Relaxed crystal structures

Cu4Al (I4/m), relaxed in r2SCAN:
{"group": "I4/m", "cell": {"a": 5.761, "c": 3.594}, "sites": [["Al", "2a", 0, 0, 0], ["Cu", "8h", 0.1979, 0.3988, 0]]}

Cu8Al (P-31m), relaxed in r2SCAN:
{"group": "P-31m", "cell": {"a": 4.443, "c": 12.408}, "sites": [["Cu", "1a", 0, 0, 0], ["Al", "2c", "1/3", "2/3", 0], ["Cu", "6k", 0.3341, 0, 0.1698], ["Cu", "6k", 0.6666, 0, 0.3351], ["Cu", "1b", 0, 0, 0.5], ["Cu", "2d", "1/3", "2/3", 0.5]]}

Cu9Al (Pmmn), relaxed in r2SCAN:
{"group": "Pmmn", "origin": 2, "cell": {"a": 2.597, "b": 3.55, "c": 25.596}, "sites": [["Al", "2a", 0.25, 0.25, 0.0319], ["Cu", "2a", 0.25, 0.25, 0.9203], ["Cu", "2a", 0.25, 0.25, 0.1312], ["Cu", "2a", 0.25, 0.25, 0.8201], ["Cu", "2a", 0.25, 0.25, 0.2294], ["Cu", "2a", 0.25, 0.25, 0.7215], ["Cu", "2a", 0.25, 0.25, 0.3279], ["Cu", "2a", 0.25, 0.25, 0.623], ["Cu", "2a", 0.25, 0.25, 0.4263], ["Cu", "2a", 0.25, 0.25, 0.5246]]}

Cu9Al (Pbcm), relaxed in r2SCAN:
{"group": "Pbcm", "cell": {"a": 25.604, "b": 4.4, "c": 4.188}, "sites": [["Al", "4d", 0.033, 0.0524, 0.25], ["Cu", "4d", 0.0812, 0.567, 0.25], ["Cu", "4d", 0.1324, 0.0737, 0.25], ["Cu", "4d", 0.1815, 0.5789, 0.25], ["Cu", "4d", 0.2308, 0.0823, 0.25], ["Cu", "4d", 0.2796, 0.5845, 0.25], ["Cu", "4d", 0.3287, 0.0854, 0.25], ["Cu", "4d", 0.3776, 0.5857, 0.25], ["Cu", "4d", 0.4266, 0.0857, 0.25], ["Cu", "4d", 0.4755, 0.5856, 0.25]]}

Cu9Al (Amm2), relaxed in r2SCAN:
{"group": "Amm2", "cell": {"a": 4.175, "b": 89.37, "c": 4.407}, "sites": [["Al", "2a", 0, 0, 0.583], ["Cu", "2b", 0.5, 0, 0.9226], ["Cu", "4d", 0, 0.0144, 0.0834], ["Cu", "4e", 0.5, 0.0144, 0.4179], ["Cu", "4d", 0, 0.0287, 0.5835], ["Cu", "4e", 0.5, 0.0285, 0.9154], ["Cu", "4d", 0, 0.0427, 0.0843], ["Cu", "4e", 0.5, 0.0426, 0.4126], ["Cu", "4d", 0, 0.0567, 0.5843], ["Cu", "4e", 0.5, 0.0566, 0.911], ["Cu", "4d", 0, 0.0707, 0.0834], ["Cu", "4e", 0.5, 0.0706, 0.4101], ["Cu", "4d", 0, 0.0848, 0.5818], ["Cu", "4e", 0.5, 0.0847, 0.9103], ["Cu", "4d", 0, 0.0989, 0.079], ["Cu", "4e", 0.5, 0.0987, 0.4113], ["Cu", "4d", 0, 0.113, 0.5766], ["Cu", "4e", 0.5, 0.1129, 0.9111], ["Cu", "4d", 0, 0.1274, 0.0719], ["Al", "4e", 0.5, 0.1273, 0.4115], ["Cu", "4d", 0, 0.1418, 0.5764], ["Cu", "4e", 0.5, 0.1418, 0.9107], ["Cu", "4d", 0, 0.1559, 0.0784], ["Cu", "4e", 0.5, 0.156, 0.4108], ["Cu", "4d", 0, 0.17, 0.58], ["Cu", "4e", 0.5, 0.17, 0.9108], ["Cu", "4d", 0, 0.184, 0.0791], ["Cu", "4e", 0.5, 0.184, 0.4121], ["Cu", "4d", 0, 0.1981, 0.5759], ["Cu", "4e", 0.5, 0.1981, 0.9156], ["Cu", "4d", 0, 0.2122, 0.071], ["Cu", "4e", 0.5, 0.2122, 0.421], ["Cu", "4d", 0, 0.2268, 0.5639], ["Cu", "4e", 0.5, 0.2268, 0.9282], ["Al", "4d", 0, 0.2406, 0.0495], ["Al", "4e", 0.5, 0.2406, 0.4429]]}

Cu9Al (Pbcm), relaxed in PBEsol:
{"group": "Pbcm", "cell": {"a": 25.585, "b": 4.383, "c": 4.17}, "sites": [["Al", "4d", 0.0339, 0.0503, 0.25], ["Cu", "4d", 0.0827, 0.5675, 0.25], ["Cu", "4d", 0.1334, 0.0747, 0.25], ["Cu", "4d", 0.1824, 0.5793, 0.25], ["Cu", "4d", 0.2315, 0.0824, 0.25], ["Cu", "4d", 0.2802, 0.5843, 0.25], ["Cu", "4d", 0.3291, 0.0851, 0.25], ["Cu", "4d", 0.3779, 0.5854, 0.25], ["Cu", "4d", 0.4268, 0.0854, 0.25], ["Cu", "4d", 0.4755, 0.5854, 0.25]]}

Cu9Al (Pmma), relaxed in r2SCAN:
{"group": "Pmma", "cell": {"a": 3.642, "b": 3.567, "c": 18.038}, "sites": [["Al", "2e", 0.25, 0, 0.0574], ["Cu", "2f", 0.25, 0.5, 0.9492], ["Cu", "2e", 0.25, 0, 0.8443], ["Cu", "2f", 0.25, 0.5, 0.1562], ["Cu", "2e", 0.25, 0, 0.2554], ["Cu", "2f", 0.25, 0.5, 0.7453], ["Cu", "2e", 0.25, 0, 0.6473], ["Cu", "2f", 0.25, 0.5, 0.353], ["Cu", "2e", 0.25, 0, 0.4512], ["Cu", "2f", 0.25, 0.5, 0.5492]]}
